Relaxed structures: ZnBiI

A uniaxial stress strained ZnBiI along [001]. Positive strain is tensile. Indices refer to the conventional cell of the ordered crystal (Cmcm). The atoms and the rest of the lattice relaxed, so that the only stress is the imposed one.

ZnBiI (Cmcm), relaxed in BEEF-vdW (VASP):
{"group": "Cmcm", "cell": {"a": 4.923, "b": 22.26, "c": 4.434}, "sites": [["Bi", "4c", 0, 0.4536, 0.25], ["I", "4c", 0, 0.1788, 0.25], ["Zn", "4c", 0, 0.1056, 0.75]]}

ZnBiI (Cmcm), relaxed in r2SCAN+D3(BJ)-ATM (our DFT code):
{"group": "Cmcm", "cell": {"a": 4.787, "b": 21.034, "c": 4.296}, "sites": [["Bi", "4c", 0, 0.4515, 0.25], ["I", "4c", 0, 0.184, 0.25], ["Zn", "4c", 0, 0.1078, 0.75]]}

ZnBiI (Cmcm), relaxed in LDA (CP2K):
{"group": "Cmcm", "cell": {"a": 4.706, "b": 20.338, "c": 4.272}, "sites": [["Bi", "4c", 0, 0.4508, 0.25], ["I", "4c", 0, 0.1881, 0.25], ["Zn", "4c", 0, 0.1104, 0.75]]}

ZnBiI (Cmcm), -1.6% uniaxial strain along [001], relaxed in r2SCAN+D3(BJ) (our DFT code):
{"group": "Cmcm", "cell": {"a": 4.777, "b": 21.191, "c": 4.225}, "sites": [["Bi", "4c", 0, 0.4513, 0.25], ["I", "4c", 0, 0.1846, 0.25], ["Zn", "4c", 0, 0.1077, 0.75]]}

ZnBiI (Cmcm), -1.6% uniaxial strain along [001], relaxed in rVV10 (our DFT code):
{"group": "Cmcm", "cell": {"a": 4.86, "b": 20.866, "c": 4.356}, "sites": [["Bi", "4c", 0, 0.4501, 0.25], ["I", "4c", 0, 0.1902, 0.25], ["Zn", "4c", 0, 0.1118, 0.75]]}

ZnBiI (Cmcm), -1.6% uniaxial strain along [001], relaxed in r2SCAN+D3(BJ)-ATM (our DFT code):
{"group": "Cmcm", "cell": {"a": 4.782, "b": 21.311, "c": 4.228}, "sites": [["Bi", "4c", 0, 0.4516, 0.25], ["I", "4c", 0, 0.1838, 0.25], ["Zn", "4c", 0, 0.1072, 0.75]]}

ZnBiI (Cmcm), -1.6% uniaxial strain along [001], relaxed in LDA (CP2K):
{"group": "Cmcm", "cell": {"a": 4.717, "b": 20.592, "c": 4.204}, "sites": [["Bi", "4c", 0, 0.4508, 0.25], ["I", "4c", 0, 0.1873, 0.25], ["Zn", "4c", 0, 0.109, 0.75]]}

ZnBiI (Cmcm), -0.8% uniaxial strain along [001], relaxed in r2SCAN+D3(BJ) (our DFT code):
{"group": "Cmcm", "cell": {"a": 4.779, "b": 21.057, "c": 4.259}, "sites": [["Bi", "4c", 0, 0.4513, 0.25], ["I", "4c", 0, 0.1847, 0.25], ["Zn", "4c", 0, 0.108, 0.75]]}

ZnBiI (Cmcm), -0.8% uniaxial strain along [001], relaxed in rVV10 (our DFT code):
{"group": "Cmcm", "cell": {"a": 4.863, "b": 20.715, "c": 4.391}, "sites": [["Bi", "4c", 0, 0.45, 0.25], ["I", "4c", 0, 0.1904, 0.25], ["Zn", "4c", 0, 0.1121, 0.75]]}

ZnBiI (Cmcm), -0.8% uniaxial strain along [001], relaxed in r2SCAN+D3(BJ)-ATM (our DFT code):
{"group": "Cmcm", "cell": {"a": 4.784, "b": 21.178, "c": 4.262}, "sites": [["Bi", "4c", 0, 0.4515, 0.25], ["I", "4c", 0, 0.1838, 0.25], ["Zn", "4c", 0, 0.1075, 0.75]]}

ZnBiI (Cmcm), -0.8% uniaxial strain along [001], relaxed in LDA (CP2K):
{"group": "Cmcm", "cell": {"a": 4.718, "b": 20.451, "c": 4.238}, "sites": [["Bi", "4c", 0, 0.4507, 0.25], ["I", "4c", 0, 0.1875, 0.25], ["Zn", "4c", 0, 0.1094, 0.75]]}

ZnBiI (Cmcm), +0.8% uniaxial strain along [001], relaxed in r2SCAN+D3(BJ) (our DFT code):
{"group": "Cmcm", "cell": {"a": 4.784, "b": 20.765, "c": 4.328}, "sites": [["Bi", "4c", 0, 0.4512, 0.25], ["I", "4c", 0, 0.185, 0.25], ["Zn", "4c", 0, 0.1087, 0.75]]}

ZnBiI (Cmcm), +0.8% uniaxial strain along [001], relaxed in rVV10 (our DFT code):
{"group": "Cmcm", "cell": {"a": 4.868, "b": 20.423, "c": 4.462}, "sites": [["Bi", "4c", 0, 0.4499, 0.25], ["I", "4c", 0, 0.1906, 0.25], ["Zn", "4c", 0, 0.1128, 0.75]]}

ZnBiI (Cmcm), +0.8% uniaxial strain along [001], relaxed in r2SCAN+D3(BJ)-ATM (our DFT code):
{"group": "Cmcm", "cell": {"a": 4.79, "b": 20.888, "c": 4.331}, "sites": [["Bi", "4c", 0, 0.4514, 0.25], ["I", "4c", 0, 0.1841, 0.25], ["Zn", "4c", 0, 0.1081, 0.75]]}

ZnBiI (Cmcm), +0.8% uniaxial strain along [001], relaxed in LDA (CP2K):
{"group": "Cmcm", "cell": {"a": 4.707, "b": 20.194, "c": 4.306}, "sites": [["Bi", "4c", 0, 0.4508, 0.25], ["I", "4c", 0, 0.1883, 0.25], ["Zn", "4c", 0, 0.1109, 0.75]]}

ZnBiI (Cmcm), +1.6% uniaxial strain along [001], relaxed in r2SCAN+D3(BJ) (our DFT code):
{"group": "Cmcm", "cell": {"a": 4.787, "b": 20.615, "c": 4.362}, "sites": [["Bi", "4c", 0, 0.4511, 0.25], ["I", "4c", 0, 0.1851, 0.25], ["Zn", "4c", 0, 0.109, 0.75]]}

ZnBiI (Cmcm), +1.6% uniaxial strain along [001], relaxed in rVV10 (our DFT code):
{"group": "Cmcm", "cell": {"a": 4.872, "b": 20.258, "c": 4.497}, "sites": [["Bi", "4c", 0, 0.4498, 0.25], ["I", "4c", 0, 0.1907, 0.25], ["Zn", "4c", 0, 0.1132, 0.75]]}

ZnBiI (Cmcm), +1.6% uniaxial strain along [001], relaxed in BEEF-vdW (VASP):
{"group": "Cmcm", "cell": {"a": 4.928, "b": 21.984, "c": 4.504}, "sites": [["Bi", "4c", 0, 0.4536, 0.25], ["I", "4c", 0, 0.1788, 0.25], ["Zn", "4c", 0, 0.106, 0.75]]}

ZnBiI (Cmcm), +1.6% uniaxial strain along [001], relaxed in r2SCAN+D3(BJ)-ATM (our DFT code):
{"group": "Cmcm", "cell": {"a": 4.792, "b": 20.74, "c": 4.365}, "sites": [["Bi", "4c", 0, 0.4514, 0.25], ["I", "4c", 0, 0.1842, 0.25], ["Zn", "4c", 0, 0.1085, 0.75]]}

ZnBiI (Cmcm), +1.6% uniaxial strain along [001], relaxed in LDA (CP2K):
{"group": "Cmcm", "cell": {"a": 4.71, "b": 20.044, "c": 4.34}, "sites": [["Bi", "4c", 0, 0.4507, 0.25], ["I", "4c", 0, 0.1884, 0.25], ["Zn", "4c", 0, 0.1112, 0.75]]}

ZnBiI (Cmcm), +1.6% uniaxial strain along [001], other dimensions held, relaxed in r2SCAN+D3(BJ) (our DFT code):
{"group": "Cmcm", "cell": {"a": 4.781, "b": 20.913, "c": 4.362}, "sites": [["Bi", "4c", 0, 0.4517, 0.25], ["I", "4c", 0, 0.1834, 0.25], ["Zn", "4c", 0, 0.1081, 0.75]]}

ZnBiI (Cmcm), +1.6% uniaxial strain along [001], other dimensions held, relaxed in rVV10 (our DFT code):
{"group": "Cmcm", "cell": {"a": 4.866, "b": 20.568, "c": 4.497}, "sites": [["Bi", "4c", 0, 0.4505, 0.25], ["I", "4c", 0, 0.1893, 0.25], ["Zn", "4c", 0, 0.1124, 0.75]]}

ZnBiI (Cmcm), +1.6% uniaxial strain along [001], other dimensions held, relaxed in r2SCAN+D3(BJ)-ATM (our DFT code):
{"group": "Cmcm", "cell": {"a": 4.789, "b": 21.023, "c": 4.365}, "sites": [["Bi", "4c", 0, 0.452, 0.25], ["I", "4c", 0, 0.1826, 0.25], ["Zn", "4c", 0, 0.1076, 0.75]]}

ZnBiI (Cmcm), +1.6% uniaxial strain along [001], other dimensions held, relaxed in LDA (CP2K):
{"group": "Cmcm", "cell": {"a": 4.706, "b": 20.337, "c": 4.34}, "sites": [["Bi", "4c", 0, 0.4513, 0.25], ["I", "4c", 0, 0.1867, 0.25], ["Zn", "4c", 0, 0.1103, 0.75]]}
